Relaxed crystal structures

CuN3 (I41/amd), relaxed in r2SCAN:
{"group": "I4_1/amd", "origin": 2, "cell": {"a": 8.354, "c": 5.779}, "sites": [["Cu", "8c", 0, 0, 0], ["N", "8d", 0, 0, 0.5], ["N", "16h", 0, 0.0562, 0.6864]]}

LiMg2TcN4 (Pmn21), relaxed in r2SCAN:
{"group": "Pmn2_1", "cell": {"a": 6.762, "b": 5.673, "c": 5.214}, "sites": [["Mg", "4b", 0.2467, 0.3242, 0.99], ["Li", "2a", 0.5, 0.8423, 0.9881], ["Tc", "2a", 0, 0.8261, -0.001], ["N", "4b", 0.2206, 0.6778, 0.8896], ["N", "2a", 0, 0.129, 0.8947], ["N", "2a", 0, 0.8185, 0.3422]]}

Li2TcN3 (Cmc21), relaxed in r2SCAN:
{"group": "Cmc2_1", "cell": {"a": 9.635, "b": 5.729, "c": 5.254}, "sites": [["Li", "8b", 0.1664, 0.3388, 0.01], ["Tc", "4a", 0, 0.1619, 0.5105], ["N", "8b", 0.1455, 0.3146, 0.416], ["N", "4a", 0, 0.1416, 0.8695]]}

Li2TcN3 (C2/m), relaxed in r2SCAN:
{"group": "C2/m", "cell": {"a": 5.084, "b": 8.782, "c": 5.206, "beta": 109.17}, "sites": [["Tc", "4g", 0, 0.1693, 0], ["Li", "2b", 0, 0.5, 0], ["Li", "2c", 0, 0, 0.5], ["Li", "4h", 0, 0.6559, 0.5], ["N", "4i", 0.221, 0, 0.2215], ["N", "8j", 0.2516, 0.3226, 0.2251]]}

NaMg2TcN4 (Pmn21), relaxed in r2SCAN:
{"group": "Pmn2_1", "cell": {"a": 7.127, "b": 5.667, "c": 5.356}, "sites": [["Mg", "4b", 0.2455, 0.3242, 0.99], ["Na", "2a", 0.5, 0.8305, 0.9751], ["Tc", "2a", 0, 0.8123, -0.001], ["N", "4b", 0.2049, 0.6717, 0.8741], ["N", "2a", 0, 0.1275, 0.9321], ["N", "2a", 0, 0.7711, 0.3317]]}

LiMg2TcN4 (I-42m), relaxed in r2SCAN:
{"group": "I-42m", "cell": {"a": 4.746, "c": 8.915}, "sites": [["Tc", "2a", 0, 0, 0], ["Li", "2b", 0, 0, 0.5], ["Mg", "4d", 0, 0.5, 0.25], ["N", "8i", 0.2198, 0.2198, 0.1158]]}

LiMg2TcN4 (Pc), relaxed in r2SCAN:
{"group": "Pn", "cell": {"a": 6.586, "b": 5.776, "c": 5.219, "beta": 90.12}, "sites": [["Tc", "2a", 0, 0.829, 0], ["Mg", "2a", 0.499, 0.8414, 0.9902], ["Mg", "2a", 0.2477, 0.3364, 0.9912], ["Li", "2a", 0.7512, 0.3284, 0.9905], ["N", "2a", 0.2268, 0.6796, 0.8944], ["N", "2a", 0.7731, 0.6834, 0.8897], ["N", "2a", 0.0054, 0.125, 0.8919], ["N", "2a", 0.9975, 0.8276, 0.3422]]}

LiMg2TcN4 (Pnma), relaxed in r2SCAN:
{"group": "Pnma", "cell": {"a": 11.212, "b": 6.775, "c": 5.357}, "sites": [["Mg", "8d", 0.1617, 0.4982, 0.3302], ["Li", "4c", 0.4136, 0.75, 0.3219], ["Tc", "4c", 0.4115, 0.25, 0.3334], ["N", "8d", 0.3401, 0.0297, 0.2176], ["N", "4c", 0.0686, 0.25, 0.2321], ["N", "4c", 0.0985, 0.75, 0.1675]]}

LiMg2TcN4 (Cmc21), relaxed in r2SCAN:
{"group": "Cmc2_1", "cell": {"a": 6.721, "b": 11.296, "c": 5.229}, "sites": [["Mg", "8b", 0.2524, 0.4126, 0.99], ["Li", "4a", 0, 0.6694, 0.9894], ["Tc", "4a", 0, 0.1668, -0.0027], ["N", "8b", 0.2221, 0.0911, 0.8901], ["N", "4a", 0, 0.3197, 0.8911], ["N", "4a", 0, 0.1656, 0.3374]]}

LiMg2TcN4 (Pna21), relaxed in r2SCAN:
{"group": "Pna2_1", "cell": {"a": 11.548, "b": 6.592, "c": 5.226}, "sites": [["Tc", "4a", 0.3357, 0.2516, 0], ["Li", "4a", 0.084, 0, 0.99], ["Mg", "4a", 0.0843, 0.497, 0.9898], ["Mg", "4a", 0.3299, 0.7487, 0.99], ["N", "4a", 0.0923, 0.9736, 0.3977], ["N", "4a", 0.0882, 0.52, 0.3877], ["N", "4a", 0.3124, 0.7526, 0.3913], ["N", "4a", 0.3358, 0.2489, 0.3422]]}
